Relaxed structures from a DFT study of one Cl2 molecule on free-standing pristine hexagonal bilayer SiO2

They can include metastable forms, forms that only their symmetry keeps from distorting, and reference structures, such as a clean host or a free molecule. Many lattices were held, and may come from another functional. Learned potentials proposed many of the starting structures, and made any amorphous part.

A sheet (2 Cl, 56 O and 28 Si atoms), relaxed in r2SCAN+rVV10:
86
Lattice="13.1536 4.5565 0 -10.5229 9.1131 0 0 0 18" pbc="T T F"
O -1.319 2.277 5.258
O 1.312 2.267 5.262
O 3.942 2.28 5.264
O -5.255 4.551 5.264
O 0.006 4.55 5.264
O 5.267 4.552 5.264
O 10.526 4.55 5.265
O -6.581 6.823 5.263
O -3.95 6.833 5.264
O -1.319 6.823 5.263
O 1.312 6.835 5.265
O 3.942 6.825 5.265
O 6.573 6.836 5.265
O 9.204 6.823 5.263
O -7.885 9.108 5.264
O -2.626 9.106 5.263
O 2.636 9.108 5.265
O -3.951 11.381 5.263
O -1.321 11.389 5.262
O 1.311 11.381 5.264
O 3.941 11.392 5.265
Si 2.63 1.514 5.799
Si -0.002 3.03 5.796
Si 5.261 3.033 5.8
Si -5.263 6.069 5.799
Si 0 6.069 5.799
Si 5.26 6.071 5.801
Si 10.523 6.07 5.798
Si -7.892 7.589 5.8
Si -2.631 7.587 5.799
Si 2.63 7.59 5.801
Si 7.892 7.588 5.8
Si -2.633 10.625 5.799
Si 2.629 10.627 5.802
Si -0.003 12.143 5.799
O 2.628 1.517 7.412
O -0.006 3.027 7.409
O 5.261 3.035 7.412
O -5.263 6.069 7.412
O 0 6.068 7.412
O 5.261 6.071 7.413
O 10.528 6.076 7.411
O -7.89 7.589 7.412
O -2.63 7.586 7.412
O 2.63 7.589 7.414
O 7.894 7.587 7.412
O -2.634 10.624 7.411
O 2.628 10.626 7.414
O -0.006 12.141 7.411
Si 2.632 1.512 9.024
Si -0.001 3.028 9.021
Si 5.261 3.034 9.025
Si -5.263 6.066 9.025
Si 0 6.067 9.024
Si 5.263 6.07 9.026
Si 10.521 6.066 9.023
Si -7.891 7.587 9.025
Si -2.631 7.584 9.024
Si 2.631 7.588 9.027
Si 7.894 7.588 9.025
Si -2.635 10.621 9.024
Si 2.627 10.627 9.027
Si -0.007 12.14 9.023
O -1.282 2.211 9.565
O 3.968 2.235 9.559
O 1.338 2.311 9.56
O 6.599 2.314 9.559
O -0.057 4.546 9.556
O 10.451 4.548 9.551
O 5.211 4.552 9.561
O -3.919 6.778 9.559
O 1.343 6.779 9.559
O 6.607 6.78 9.56
O -6.553 6.868 9.56
O -1.288 6.873 9.56
O 3.975 6.876 9.561
O 9.24 6.881 9.559
O -7.928 9.107 9.556
O -2.689 9.103 9.559
O 2.578 9.107 9.562
O 7.838 9.105 9.56
O -1.294 11.333 9.56
O 3.969 11.346 9.556
O 1.334 11.427 9.557
Cl -0.092 0.193 11.733
Cl 2.788 12.176 12.742

A sheet (2 Cl, 56 O and 28 Si atoms), relaxed in r2SCAN+rVV10:
86
Lattice="13.1536 4.5565 0 -10.5229 9.1131 0 0 0 18" pbc="T T F"
O 10.579 4.556 5.246
O 1.285 2.229 5.254
O -1.345 2.327 5.257
O 3.916 2.325 5.255
O -5.207 4.556 5.255
O 0.053 4.556 5.254
O 5.315 4.555 5.254
O -6.606 6.785 5.256
O -1.344 6.788 5.255
O 3.918 6.786 5.254
O 9.178 6.785 5.254
O -3.975 6.882 5.256
O 1.287 6.882 5.255
O 6.548 6.881 5.254
O -7.838 9.111 5.258
O -2.577 9.113 5.254
O 2.685 9.112 5.254
O -3.976 11.343 5.255
O 1.286 11.341 5.257
O -1.344 11.439 5.254
O 3.917 11.438 5.254
Si 2.628 1.518 5.791
Si -0.001 3.038 5.79
Si 5.259 3.037 5.79
Si -5.262 6.075 5.791
Si -0.002 6.075 5.789
Si 5.26 6.074 5.789
Si 10.521 6.072 5.786
Si -7.894 7.592 5.792
Si -2.632 7.595 5.79
Si 2.63 7.593 5.789
Si 7.891 7.593 5.789
Si -2.632 10.632 5.789
Si 2.631 10.63 5.79
Si -0.001 12.152 5.787
O 2.628 1.521 7.403
O 0 3.04 7.402
O 5.259 3.037 7.402
O -5.261 6.074 7.404
O -0.002 6.076 7.402
O 5.262 6.074 7.402
O 10.519 6.062 7.4
O -7.893 7.589 7.404
O -2.632 7.596 7.403
O 2.631 7.593 7.402
O 7.892 7.593 7.402
O -2.63 10.633 7.402
O 2.632 10.629 7.402
O -0.004 12.162 7.4
Si 2.627 1.518 9.016
Si -0.001 3.042 9.015
Si 5.258 3.036 9.015
Si -5.26 6.075 9.016
Si -0.002 6.077 9.015
Si 5.261 6.073 9.014
Si 10.523 6.074 9.011
Si -7.894 7.591 9.017
Si -2.631 7.598 9.015
Si 2.631 7.591 9.014
Si 7.891 7.592 9.014
Si -2.632 10.635 9.014
Si 2.631 10.627 9.015
Si 0.001 12.15 9.011
O 1.282 2.228 9.549
O -1.356 2.346 9.541
O -5.19 4.554 9.549
O 5.326 4.555 9.549
O -1.348 6.782 9.549
O 3.912 6.774 9.549
O 9.169 6.765 9.547
O 1.282 6.891 9.549
O 6.542 6.892 9.549
O -7.83 9.111 9.545
O -2.563 9.117 9.549
O -3.982 11.334 9.549
O 1.274 11.319 9.54
O -1.354 11.461 9.547
O 3.912 2.332 9.551
O 0.062 4.559 9.55
O 10.612 4.556 9.558
O -6.609 6.776 9.551
O -3.979 6.894 9.55
O 2.698 9.109 9.55
O 3.914 11.441 9.55
Cl 12.862 4.552 11.691
Cl -9.143 9.039 12.754

A sheet (2 Cl, 56 O and 28 Si atoms), relaxed in r2SCAN+rVV10:
86
Lattice="13.1536 4.5565 0 -10.5229 9.1131 0 0 0 18" pbc="T T F"
O -1.343 2.314 6.839
O 1.335 2.326 6.84
O 3.953 2.29 6.846
O 6.579 2.283 6.846
O -0.017 4.569 6.846
O 5.273 4.559 6.845
O 10.472 4.55 6.84
O -6.558 6.844 6.847
O -3.931 6.815 6.847
O 1.318 6.83 6.846
O 3.943 6.823 6.846
O 6.568 6.843 6.846
O 9.193 6.835 6.846
O -1.306 6.857 6.846
O -7.849 9.12 6.84
O -2.655 9.11 6.846
O 2.638 9.101 6.847
O 7.886 9.113 6.846
O -1.318 11.371 6.847
O 1.299 11.351 6.84
O 3.976 11.352 6.841
Si 2.639 1.533 7.382
Si 5.268 3.044 7.385
Si -0.008 3.053 7.381
Si -5.253 6.072 7.385
Si -0.002 6.085 7.385
Si 5.262 6.075 7.384
Si 10.507 6.077 7.382
Si -7.876 7.594 7.382
Si -2.631 7.594 7.385
Si 2.633 7.585 7.385
Si 7.883 7.597 7.385
Si -2.638 10.626 7.385
Si 2.638 10.618 7.383
Si -0.009 12.138 7.382
Cl -0.001 0.004 8.035
O 2.639 1.532 8.999
O 5.268 3.043 8.997
O -0.007 3.051 8.999
O -5.254 6.074 8.998
O -0.002 6.083 8.998
O 5.262 6.075 8.997
O 10.507 6.076 8.999
O -7.878 7.594 9
O -2.63 7.594 8.998
O 2.632 7.585 8.998
O 7.884 7.598 8.998
O -2.636 10.626 8.998
O 2.638 10.619 9
O -0.008 12.138 9
Cl 2.631 13.666 9.968
Si 2.64 1.533 10.617
Si 5.27 3.043 10.61
Si -0.008 3.051 10.616
Si -5.252 6.074 10.611
Si -0.003 6.084 10.61
Si 5.262 6.075 10.609
Si 10.506 6.076 10.617
Si -7.876 7.594 10.617
Si -2.63 7.594 10.61
Si 2.632 7.583 10.61
Si 7.883 7.599 10.61
Si -2.637 10.625 10.61
Si 2.639 10.616 10.617
Si -0.008 12.137 10.617
O -5.25 4.558 11.149
O 5.295 4.559 11.148
O -3.94 6.832 11.15
O -1.316 6.841 11.15
O 1.309 6.843 11.149
O 3.933 6.804 11.148
O 6.558 6.861 11.148
O -2.635 9.109 11.15
O -3.951 11.38 11.149
O -1.349 2.321 11.157
O 1.33 2.317 11.159
O 3.947 2.304 11.15
O -0.003 4.568 11.151
O 10.482 4.55 11.16
O -6.564 6.832 11.151
O 9.185 6.823 11.15
O -7.838 9.12 11.158
O 2.653 9.099 11.151
O 1.294 11.34 11.159
O -1.325 11.383 11.151
O 3.972 11.358 11.161

A sheet (2 Cl, 56 O and 28 Si atoms), relaxed in r2SCAN+rVV10:
86
Lattice="13.1536 4.5565 0 -10.5229 9.1131 0 0 0 18" pbc="T T F"
Cl 3.32 12.475 5.242
Cl -0.142 0.251 6.315
O -1.271 2.201 8.446
O 3.979 2.229 8.454
O 1.354 2.345 8.464
O 6.607 2.329 8.457
O -0.076 4.553 8.457
O 5.208 4.557 8.456
O 10.446 4.554 8.463
O -3.919 6.783 8.455
O 1.346 6.774 8.456
O 6.613 6.782 8.456
O -6.551 6.885 8.454
O -1.286 6.887 8.456
O 3.979 6.885 8.455
O 9.248 6.898 8.458
O -7.947 9.116 8.455
O -2.694 9.111 8.456
O 2.57 9.109 8.454
O 7.831 9.114 8.455
O -1.288 11.334 8.454
O 3.972 11.341 8.459
O 1.339 11.437 8.454
Si 2.635 1.521 8.99
Si 0 3.036 8.994
Si 5.263 3.039 8.991
Si -5.265 6.077 8.99
Si -0.003 6.073 8.99
Si 5.266 6.076 8.99
Si 10.524 6.073 8.993
Si -7.895 7.596 8.988
Si -2.633 7.593 8.991
Si 2.631 7.59 8.989
Si 7.896 7.597 8.991
Si -2.632 10.629 8.991
Si 2.627 10.63 8.987
Si -0.004 12.146 8.99
O 2.634 1.518 10.603
O -0.013 3.034 10.605
O 5.261 3.038 10.604
O -5.263 6.076 10.603
O -0.001 6.073 10.603
O 5.264 6.077 10.603
O 10.532 6.082 10.605
O -7.892 7.596 10.601
O -2.632 7.591 10.603
O 2.631 7.591 10.601
O 7.894 7.595 10.603
O -2.63 10.631 10.604
O 2.626 10.628 10.601
O -0.002 12.147 10.603
Si 2.632 1.518 12.215
Si -0.002 3.036 12.219
Si 5.262 3.037 12.216
Si -5.263 6.076 12.215
Si -0.001 6.074 12.216
Si 5.262 6.075 12.215
Si 10.524 6.075 12.218
Si -7.894 7.594 12.214
Si -2.632 7.593 12.216
Si 2.631 7.592 12.214
Si 7.893 7.595 12.216
Si -2.631 10.631 12.216
Si 2.629 10.63 12.213
Si -0.001 12.148 12.215
O 1.348 2.334 12.747
O 5.199 4.556 12.75
O 10.458 4.555 12.747
O 1.346 6.778 12.749
O -6.547 6.889 12.749
O 3.978 6.889 12.749
O 9.24 6.889 12.749
O 2.566 9.111 12.748
O 3.976 11.336 12.746
O 1.346 11.445 12.75
O -1.283 2.221 12.758
O 3.978 2.223 12.751
O 6.609 2.333 12.75
O -0.064 4.556 12.751
O -3.916 6.78 12.75
O 6.609 6.78 12.75
O -1.285 6.888 12.75
O -7.957 9.113 12.75
O -2.694 9.112 12.75
O 7.829 9.113 12.75
O -1.284 11.335 12.752
